Relaxed structures from a DFT study of CH3C(CH)NC adsorbed on Co/Si-terminated CoSi(100)

They can include metastable forms and reference structures, such as a clean host or a free molecule. Learned potentials proposed many of the starting structures, and made any amorphous part.

A slab (C4Co48H4NSi48), relaxed in rev-vdW-DF2 with the first 48 atoms held:
105
Lattice="12.4992 0 0 -3.1248 9.3744 0 0 0 25" pbc="T T F"
Co 0 2.219 6
Co 6.25 2.219 6
Co 3.125 5.344 6
Co 9.374 5.344 6
Co 0 8.469 6
Co 6.25 8.469 6
Si 0.983 0 6.055
Si 7.232 0 6.055
Si 4.107 3.125 6.055
Si 10.357 3.125 6.055
Si 0.983 6.25 6.055
Si 7.232 6.25 6.055
Si 4.687 0.58 6.874
Si 10.937 0.58 6.874
Co 2.468 1.562 6.929
Co 8.718 1.562 6.929
Si 1.562 3.704 6.874
Si 7.812 3.704 6.874
Co -0.657 4.687 6.929
Co 5.593 4.687 6.929
Si -1.562 6.829 6.874
Si 4.687 6.829 6.874
Co 2.468 7.812 6.929
Co 8.718 7.812 6.929
Co 4.687 2.468 8.21
Co 10.937 2.468 8.21
Co 1.562 5.593 8.21
Co 7.812 5.593 8.21
Co -1.562 8.718 8.21
Co 4.687 8.718 8.21
Si 0.58 1.562 8.264
Si 6.829 1.562 8.264
Si 3.704 4.687 8.264
Si 9.954 4.687 8.264
Si 0.58 7.812 8.264
Si 6.829 7.812 8.264
Co 5.344 0 9.139
Co 11.594 0 9.139
Si 3.125 0.983 9.084
Si 9.374 0.983 9.084
Co 2.219 3.125 9.139
Co 8.469 3.125 9.139
Si 0 4.107 9.084
Si 6.25 4.107 9.084
Co -0.906 6.25 9.139
Co 5.344 6.25 9.139
Si 3.125 7.232 9.084
Si 9.374 7.232 9.084
Co 0.022 2.218 10.419
Co 6.256 2.213 10.421
Co 3.139 5.338 10.43
Co 9.386 5.344 10.409
Co 0.013 8.461 10.421
Co 6.26 8.482 10.434
Si 7.23 0.006 10.508
Si 4.11 3.116 10.501
Si 10.365 3.119 10.472
Si 0.985 6.25 10.487
Si 7.231 6.261 10.484
Si -2.139 9.364 10.493
Si 4.692 0.563 11.308
Si 10.947 0.57 11.299
Co 2.491 1.529 11.311
Si 1.579 3.688 11.304
Si 7.811 3.7 11.301
Co -0.63 4.673 11.312
Co 5.609 4.662 11.308
Si -1.554 6.805 11.333
Si 4.691 6.821 11.308
Co 2.479 7.779 11.316
Co 8.729 7.786 11.323
Co 8.711 1.575 11.354
Co 4.748 2.481 12.63
Co 10.997 2.484 12.574
Co 1.601 5.609 12.61
Co 7.85 5.619 12.587
Co -1.544 8.69 12.593
Co 4.725 8.734 12.627
Si 9.964 4.683 12.683
Si 3.729 4.67 12.844
Si 0.625 1.525 12.856
Si 6.868 1.538 12.903
Si 0.581 7.753 12.856
Si 6.85 7.799 12.867
Co 2.223 3.062 13.403
Co 5.337 6.187 13.417
Co 2.197 9.309 13.406
Co 8.445 9.348 13.401
Si 3.205 0.917 13.468
Si 9.471 0.948 13.481
Co 8.538 3.073 13.519
Si 0.113 4.023 13.465
Si 6.345 4.076 13.458
Si 3.215 7.185 13.473
Co -0.919 6.086 13.557
Si 9.348 7.208 13.613
C 9.22 3.818 14.991
C -2.053 6.823 15.086
H -1.562 7.707 15.512
N 9.925 4.506 15.686
C -1.686 5.586 15.67
H 0.128 6.297 16.593
C -0.634 5.524 16.75
H -0.144 4.54 16.765
H -1.103 5.68 17.736

A slab (C4Co48H4NSi48), relaxed in rev-vdW-DF2 with the first 48 atoms held:
105
Lattice="12.4992 0 0 -3.1248 9.3744 0 0 0 25" pbc="T T F"
Co 0 2.219 6
Co 6.25 2.219 6
Co 3.125 5.344 6
Co 9.374 5.344 6
Co 0 8.469 6
Co 6.25 8.469 6
Si 0.983 0 6.055
Si 7.232 0 6.055
Si 4.107 3.125 6.055
Si 10.357 3.125 6.055
Si 0.983 6.25 6.055
Si 7.232 6.25 6.055
Si 4.687 0.58 6.874
Si 10.937 0.58 6.874
Co 2.468 1.562 6.929
Co 8.718 1.562 6.929
Si 1.562 3.704 6.874
Si 7.812 3.704 6.874
Co -0.657 4.687 6.929
Co 5.593 4.687 6.929
Si -1.562 6.829 6.874
Si 4.687 6.829 6.874
Co 2.468 7.812 6.929
Co 8.718 7.812 6.929
Co 4.687 2.468 8.21
Co 10.937 2.468 8.21
Co 1.562 5.593 8.21
Co 7.812 5.593 8.21
Co -1.562 8.718 8.21
Co 4.687 8.718 8.21
Si 0.58 1.562 8.264
Si 6.829 1.562 8.264
Si 3.704 4.687 8.264
Si 9.954 4.687 8.264
Si 0.58 7.812 8.264
Si 6.829 7.812 8.264
Co 5.344 0 9.139
Co 11.594 0 9.139
Si 3.125 0.983 9.084
Si 9.374 0.983 9.084
Co 2.219 3.125 9.139
Co 8.469 3.125 9.139
Si 0 4.107 9.084
Si 6.25 4.107 9.084
Co -0.906 6.25 9.139
Co 5.344 6.25 9.139
Si 3.125 7.232 9.084
Si 9.374 7.232 9.084
Co 0.022 2.218 10.419
Co 6.256 2.213 10.421
Co 3.139 5.338 10.43
Co 9.386 5.344 10.41
Co 0.013 8.461 10.422
Co 6.26 8.482 10.434
Si 7.23 0.006 10.508
Si 4.11 3.116 10.501
Si 10.365 3.119 10.472
Si 0.985 6.25 10.487
Si 7.231 6.261 10.485
Si -2.139 9.364 10.493
Si 4.692 0.563 11.308
Si 10.947 0.57 11.299
Co 2.491 1.529 11.311
Si 1.579 3.688 11.304
Si 7.811 3.7 11.301
Co -0.63 4.673 11.312
Co 5.609 4.662 11.308
Si -1.554 6.805 11.334
Si 4.691 6.821 11.308
Co 2.479 7.779 11.316
Co 8.729 7.786 11.323
Co 8.711 1.575 11.354
Co 4.747 2.481 12.63
Co 10.996 2.484 12.574
Co 1.601 5.609 12.61
Co 7.85 5.619 12.587
Co -1.543 8.69 12.593
Co 4.725 8.734 12.627
Si 9.964 4.682 12.684
Si 3.729 4.67 12.844
Si 0.625 1.525 12.856
Si 6.868 1.538 12.903
Si 0.58 7.753 12.857
Si 6.85 7.799 12.867
Co 2.223 3.062 13.403
Co 5.337 6.187 13.418
Co 2.197 9.309 13.406
Co 8.445 9.348 13.4
Si 3.205 0.917 13.468
Si 9.471 0.948 13.481
Co 8.537 3.073 13.518
Si 0.113 4.023 13.466
Si 6.345 4.076 13.458
Si 3.215 7.185 13.473
Co -0.919 6.086 13.558
Si 9.349 7.208 13.612
C 9.218 3.818 14.991
C -2.054 6.823 15.086
H -1.565 7.708 15.514
N 9.922 4.507 15.686
C -1.688 5.587 15.671
H 0.124 6.296 16.598
H -0.15 4.54 16.771
C -0.639 5.523 16.754
H -1.11 5.681 17.739

A slab (C4Co48H4NSi48), relaxed in rev-vdW-DF2 with the first 48 atoms held:
105
Lattice="12.4992 0 0 -3.1248 9.3744 0 0 0 25" pbc="T T F"
Co 0 2.219 6
Co 6.25 2.219 6
Co 3.125 5.344 6
Co 9.374 5.344 6
Co 0 8.469 6
Co 6.25 8.469 6
Si 0.983 0 6.055
Si 7.232 0 6.055
Si 4.107 3.125 6.055
Si 10.357 3.125 6.055
Si 0.983 6.25 6.055
Si 7.232 6.25 6.055
Si 4.687 0.58 6.874
Si 10.937 0.58 6.874
Co 2.468 1.562 6.929
Co 8.718 1.562 6.929
Si 1.562 3.704 6.874
Si 7.812 3.704 6.874
Co -0.657 4.687 6.929
Co 5.593 4.687 6.929
Si -1.562 6.829 6.874
Si 4.687 6.829 6.874
Co 2.468 7.812 6.929
Co 8.718 7.812 6.929
Co 4.687 2.468 8.21
Co 10.937 2.468 8.21
Co 1.562 5.593 8.21
Co 7.812 5.593 8.21
Co -1.562 8.718 8.21
Co 4.687 8.718 8.21
Si 0.58 1.562 8.264
Si 6.829 1.562 8.264
Si 3.704 4.687 8.264
Si 9.954 4.687 8.264
Si 0.58 7.812 8.264
Si 6.829 7.812 8.264
Co 5.344 0 9.139
Co 11.594 0 9.139
Si 3.125 0.983 9.084
Si 9.374 0.983 9.084
Co 2.219 3.125 9.139
Co 8.469 3.125 9.139
Si 0 4.107 9.084
Si 6.25 4.107 9.084
Co -0.906 6.25 9.139
Co 5.344 6.25 9.139
Si 3.125 7.232 9.084
Si 9.374 7.232 9.084
Co 0.011 2.213 10.421
Co 6.273 2.222 10.424
Co 3.137 5.342 10.415
Co 9.387 5.338 10.422
Co 0.008 8.484 10.432
Co 6.262 8.46 10.427
Si 0.982 0.005 10.508
Si 4.12 3.125 10.48
Si 10.357 3.116 10.498
Si 7.23 6.242 10.495
Si 0.98 6.26 10.477
Si 4.111 9.369 10.489
Si 4.7 0.57 11.305
Si 10.948 0.563 11.303
Co 8.743 1.522 11.31
Si 1.564 3.7 11.296
Si 7.828 3.684 11.304
Co -0.646 4.659 11.304
Si -1.561 6.818 11.305
Si 4.704 6.82 11.319
Co 2.477 7.796 11.298
Co 8.73 7.779 11.314
Co 2.466 1.574 11.358
Co 5.621 4.664 11.357
Co 4.744 2.475 12.582
Co 11.006 2.481 12.621
Co 1.589 5.619 12.577
Co 7.833 5.589 12.602
Co -1.52 8.728 12.628
Co 4.718 8.735 12.611
Si 3.713 4.694 12.693
Si 9.971 4.672 12.843
Si 6.83 7.764 12.847
Si 0.623 1.531 12.897
Si 6.859 1.546 12.86
Si 0.61 7.792 12.853
Co 8.494 3.051 13.388
Co -0.911 6.183 13.414
Co 2.205 9.327 13.424
Co 8.453 9.305 13.404
Si 3.228 0.937 13.486
Si 9.476 0.924 13.461
Co 2.289 3.071 13.51
Si 0.096 4.072 13.452
Co 5.26 6.215 13.542
Si 3.174 7.208 13.465
Si 9.458 7.171 13.465
Si 6.358 3.988 13.594
C 2.973 3.742 15.001
C 5.902 4.978 15.125
H 6.785 5.487 15.534
N 3.619 4.427 15.758
C 4.734 5.235 15.854
H 5.537 6.916 16.935
C 4.699 6.211 16.997
H 3.756 6.774 17.002
H 4.76 5.667 17.954

A slab (C4Co48H4NSi48), relaxed in rev-vdW-DF2 with the first 48 atoms held:
105
Lattice="12.4992 0 0 -3.1248 9.3744 0 0 0 25" pbc="T T F"
Co 0 2.219 6
Co 6.25 2.219 6
Co 3.125 5.344 6
Co 9.374 5.344 6
Co 0 8.469 6
Co 6.25 8.469 6
Si 0.983 0 6.055
Si 7.232 0 6.055
Si 4.107 3.125 6.055
Si 10.357 3.125 6.055
Si 0.983 6.25 6.055
Si 7.232 6.25 6.055
Si 4.687 0.58 6.874
Si 10.937 0.58 6.874
Co 2.468 1.562 6.929
Co 8.718 1.562 6.929
Si 1.562 3.704 6.874
Si 7.812 3.704 6.874
Co -0.657 4.687 6.929
Co 5.593 4.687 6.929
Si -1.562 6.829 6.874
Si 4.687 6.829 6.874
Co 2.468 7.812 6.929
Co 8.718 7.812 6.929
Co 4.687 2.468 8.21
Co 10.937 2.468 8.21
Co 1.562 5.593 8.21
Co 7.812 5.593 8.21
Co -1.562 8.718 8.21
Co 4.687 8.718 8.21
Si 0.58 1.562 8.264
Si 6.829 1.562 8.264
Si 3.704 4.687 8.264
Si 9.954 4.687 8.264
Si 0.58 7.812 8.264
Si 6.829 7.812 8.264
Co 5.344 0 9.139
Co 11.594 0 9.139
Si 3.125 0.983 9.084
Si 9.374 0.983 9.084
Co 2.219 3.125 9.139
Co 8.469 3.125 9.139
Si 0 4.107 9.084
Si 6.25 4.107 9.084
Co -0.906 6.25 9.139
Co 5.344 6.25 9.139
Si 3.125 7.232 9.084
Si 9.374 7.232 9.084
Co 0.011 2.213 10.421
Co 6.273 2.222 10.424
Co 3.137 5.342 10.415
Co 9.387 5.338 10.422
Co 0.008 8.484 10.432
Co 6.262 8.46 10.426
Si 0.982 0.005 10.508
Si 4.12 3.125 10.48
Si 10.357 3.116 10.498
Si 7.23 6.242 10.495
Si 0.98 6.261 10.477
Si 4.111 9.369 10.489
Si 4.7 0.57 11.305
Si 10.948 0.563 11.303
Co 8.743 1.522 11.31
Si 1.564 3.7 11.296
Si 7.828 3.684 11.304
Co -0.646 4.659 11.304
Si -1.561 6.818 11.305
Si 4.704 6.82 11.319
Co 2.477 7.797 11.298
Co 8.73 7.779 11.314
Co 2.467 1.574 11.358
Co 5.621 4.664 11.356
Co 4.744 2.475 12.582
Co 11.006 2.481 12.621
Co 1.589 5.619 12.577
Co 7.832 5.589 12.602
Co -1.52 8.729 12.628
Co 4.718 8.735 12.611
Si 3.713 4.694 12.693
Si 9.971 4.672 12.843
Si 6.83 7.764 12.847
Si 0.623 1.531 12.898
Si 6.859 1.545 12.859
Si 0.61 7.793 12.853
Co 8.495 3.051 13.388
Co -0.911 6.183 13.413
Co 2.205 9.328 13.424
Co 8.453 9.305 13.404
Si 3.228 0.938 13.486
Si 9.476 0.923 13.461
Co 2.289 3.071 13.51
Si 0.096 4.072 13.452
Co 5.259 6.215 13.543
Si 3.173 7.208 13.465
Si 9.459 7.171 13.465
Si 6.359 3.987 13.594
C 2.972 3.746 15
C 5.904 4.98 15.123
H 6.788 5.488 15.532
N 3.619 4.436 15.753
C 4.733 5.247 15.844
H 5.527 6.943 16.907
C 4.697 6.231 16.98
H 3.748 6.787 16.985
H 4.768 5.695 17.941

A slab (C4Co48H4NSi48), relaxed in rev-vdW-DF2 with the first 48 atoms held:
105
Lattice="12.4992 0 0 -3.1248 9.3744 0 0 0 25" pbc="T T F"
Co 0 2.219 6
Co 6.25 2.219 6
Co 3.125 5.344 6
Co 9.374 5.344 6
Co 0 8.469 6
Co 6.25 8.469 6
Si 0.983 0 6.055
Si 7.232 0 6.055
Si 4.107 3.125 6.055
Si 10.357 3.125 6.055
Si 0.983 6.25 6.055
Si 7.232 6.25 6.055
Si 4.687 0.58 6.874
Si 10.937 0.58 6.874
Co 2.468 1.562 6.929
Co 8.718 1.562 6.929
Si 1.562 3.704 6.874
Si 7.812 3.704 6.874
Co -0.657 4.687 6.929
Co 5.593 4.687 6.929
Si -1.562 6.829 6.874
Si 4.687 6.829 6.874
Co 2.468 7.812 6.929
Co 8.718 7.812 6.929
Co 4.687 2.468 8.21
Co 10.937 2.468 8.21
Co 1.562 5.593 8.21
Co 7.812 5.593 8.21
Co -1.562 8.718 8.21
Co 4.687 8.718 8.21
Si 0.58 1.562 8.264
Si 6.829 1.562 8.264
Si 3.704 4.687 8.264
Si 9.954 4.687 8.264
Si 0.58 7.812 8.264
Si 6.829 7.812 8.264
Co 5.344 0 9.139
Co 11.594 0 9.139
Si 3.125 0.983 9.084
Si 9.374 0.983 9.084
Co 2.219 3.125 9.139
Co 8.469 3.125 9.139
Si 0 4.107 9.084
Si 6.25 4.107 9.084
Co -0.906 6.25 9.139
Co 5.344 6.25 9.139
Si 3.125 7.232 9.084
Si 9.374 7.232 9.084
Co 0.013 2.212 10.418
Co 6.262 2.214 10.431
Co 3.14 5.339 10.427
Co 9.381 5.355 10.43
Co 0.018 8.47 10.425
Co 6.262 8.464 10.422
Si 4.108 3.128 10.494
Si 10.356 3.125 10.48
Si 0.989 6.244 10.49
Si 7.231 6.255 10.501
Si -2.137 9.369 10.479
Si 4.113 9.368 10.502
Si 4.707 0.565 11.3
Si 10.943 0.569 11.311
Co 2.484 1.548 11.321
Co 8.739 1.537 11.311
Si 1.579 3.686 11.316
Si 7.815 3.694 11.309
Co -0.653 4.672 11.287
Co 5.605 4.657 11.321
Si -1.558 6.822 11.307
Si 4.697 6.815 11.31
Co 2.495 7.775 11.316
Co 8.726 7.819 11.344
Co 4.718 2.481 12.614
Co 10.985 2.501 12.598
Co 1.597 5.577 12.608
Co 7.852 5.61 12.617
Co -1.511 8.733 12.596
Co 4.76 8.743 12.633
Si 0.573 1.491 12.742
Si 6.854 1.549 12.847
Si 9.976 4.681 12.842
Si 0.621 7.772 12.839
Si 3.709 4.626 12.887
Si 6.877 7.788 12.87
Co 8.467 3.068 13.422
Si 0.037 4.086 13.434
Co -0.918 6.204 13.421
Co 5.331 6.191 13.407
Co 2.228 9.305 13.402
Si 3.245 0.885 13.455
Si 9.482 0.963 13.467
Si 6.34 4.065 13.479
Si 3.229 7.178 13.474
Si 9.474 7.198 13.503
Co 2.155 2.943 13.56
Co 8.489 9.283 13.577
C 1.406 2.338 15.091
C 11.522 0.146 15.472
N 0.705 1.797 15.893
H 7.652 8.902 15.993
C -0.281 0.935 16.343
C 12.009 0.965 17.834
H 11.224 0.258 18.126
H 11.715 1.974 18.167
H 0.437 0.704 18.367
